Relaxed surfaces of BaHgSnP2 (Cc)

Miller indices refer to the conventional cell with roughly a = 9.9 Å, b = 7.9 Å, c = 7.0 Å, beta = 90.4°. A slab's termination, or an adsorbate's site, needn't be the most stable one. Unless it was free, the lattice is the bulk crystal's, which may come from another functional.

A (110) slab (6 Ba, 6 Hg, 12 P and 6 Sn atoms), relaxed in r2SCAN with the first 14 atoms held:
30
Lattice="6.328 0 0 -0.0639 7.008 0 0 0 32.9151" pbc="T T F"
Ba 5.439 0.003 12.306
P 2.272 1.105 12.645
P 4.102 4.549 14.085
Ba 0.863 3.524 14.516
Hg 2.916 6.727 14.872
P 5.2 1.055 15.407
Hg 4.165 3.234 16.38
Sn 0.716 6.882 16.591
P 6.181 4.645 17.53
Sn 2.018 3.389 18.166
Ba 4.102 0.049 18.491
P 0.934 1.151 18.83
P 2.764 4.595 20.27
Ba 5.853 3.569 20.701
P 5.025 4.009 7.512
Ba 1.875 3.58 8.125
Hg 5.472 6.199 8.322
P 0.353 1.053 9.327
Hg 5.208 3.214 9.954
Sn 2.221 6.795 10.417
P 1.165 4.554 11.229
Sn 3.305 3.337 11.972
Hg 1.594 6.784 21.01
P 3.832 1.124 21.672
Hg 2.772 3.359 22.636
Sn 5.756 6.936 22.738
P 4.864 4.703 23.668
Sn 0.547 3.409 24.464
Ba 2.885 0.123 24.616
P 6.114 1.067 25.012

A (010) slab (6 Ba, 6 Hg, 12 P and 6 Sn atoms), relaxed in r2SCAN:
30
Lattice="7.0083 0 0 0.1153 9.8489 0 0 0 26.0507" pbc="T T F"
P 0.956 2.284 7.814
P 1.248 7.382 7.84
Sn 3.325 6.212 8.309
Ba 3.337 9.781 8.52
Hg 2.987 3.441 8.599
Ba 6.832 4.982 9.46
Sn 0.032 1.416 9.984
Hg 0.112 8.476 9.956
P 4.702 7.286 10.139
P 4.724 2.547 10.247
P 1.237 2.752 11.846
P 1.208 7.021 11.851
Sn 3.41 1.388 12.13
Hg 3.376 8.45 12.075
Ba 3.636 4.944 12.501
Ba 0.074 0.019 13.55
Sn 6.972 6.313 13.921
Hg 6.822 3.526 13.975
P 4.655 2.097 14.2
P 4.799 7.676 14.205
P 1.278 7.471 15.804
P 1.14 2.362 15.912
Hg 3.559 3.552 16.095
Sn 3.594 6.34 16.067
Ba 3.27 0.057 16.591
Ba 6.783 4.856 17.531
Hg 6.548 8.366 17.452
Sn 6.771 1.288 17.742
P 4.695 2.458 18.211
P 4.518 7.208 18.237

A (110) slab (6 Ba, 6 Hg, 12 P and 6 Sn atoms), relaxed in r2SCAN with the first 15 atoms held:
30
Lattice="6.328 0 0 -0.0639 7.008 0 0 0 33.9989" pbc="T T F"
P 4.102 4.549 13.298
Ba 0.863 3.524 13.729
Hg 2.916 6.727 14.085
P 5.2 1.055 14.62
Hg 4.165 3.234 15.593
Sn 0.716 6.882 15.804
P 6.181 4.645 16.743
Sn 2.018 3.389 17.379
Ba 4.102 0.049 17.704
P 0.934 1.151 18.043
P 2.764 4.595 19.483
Ba 5.853 3.569 19.914
Hg 1.579 6.773 20.27
P 3.863 1.101 20.805
Hg 2.827 3.28 21.778
P 0.653 0.923 7.725
Hg 4.715 0.304 8.444
Hg 0.714 3.027 8.949
Sn 2.156 6.933 9.529
P 1.345 4.739 10.522
Sn 3.614 3.384 11.033
P 2.282 1.194 11.748
Ba 5.439 6.984 11.743
Sn 5.687 6.972 22.026
P 4.922 4.675 22.871
Sn 0.808 3.402 23.608
Ba 2.574 6.954 23.878
P 5.984 1.171 24.273
P 1.569 4.409 25.739
Ba 4.708 3.72 25.915

A (11-1) slab (6 Ba, 6 Hg, 12 P and 6 Sn atoms), relaxed in r2SCAN with the first 10 atoms held:
30
Lattice="6.328 0 0 1.2735 9.3129 0 0 0 29.0182" pbc="T T F"
Hg 2.916 4.061 12.554
Sn 3.292 8.691 12.8
P 6.181 0.739 13.159
P 5.136 4.704 13.841
Sn 0.716 3.034 13.942
Ba 7.127 7.141 14.815
P 4.038 8.194 15.174
Ba 4.038 1.904 15.478
Hg 4.101 5.687 16.016
P 0.871 2.502 16.464
Sn 3.417 4.126 8.157
P 0.972 4.856 8.509
Hg 4.443 7.93 8.482
P 6.612 8.953 9.019
Sn 1.947 7.02 9.225
Ba 0.814 2.08 10.155
P 3.959 2.994 10.395
Ba 5.434 5.932 11.009
Hg 4.182 0.467 11.335
P 2.235 6.604 11.77
Hg 2.704 9.302 16.996
Sn 1.952 4.555 17.609
P 6.164 6.04 17.928
P 3.627 0.581 18.375
Sn 6.94 8.477 18.53
Ba 5.383 3.022 19.511
Ba 3.693 7.181 19.899
P 2.345 4.046 20.074
Hg 1.98 1.507 20.213
P 1.411 9.217 20.857
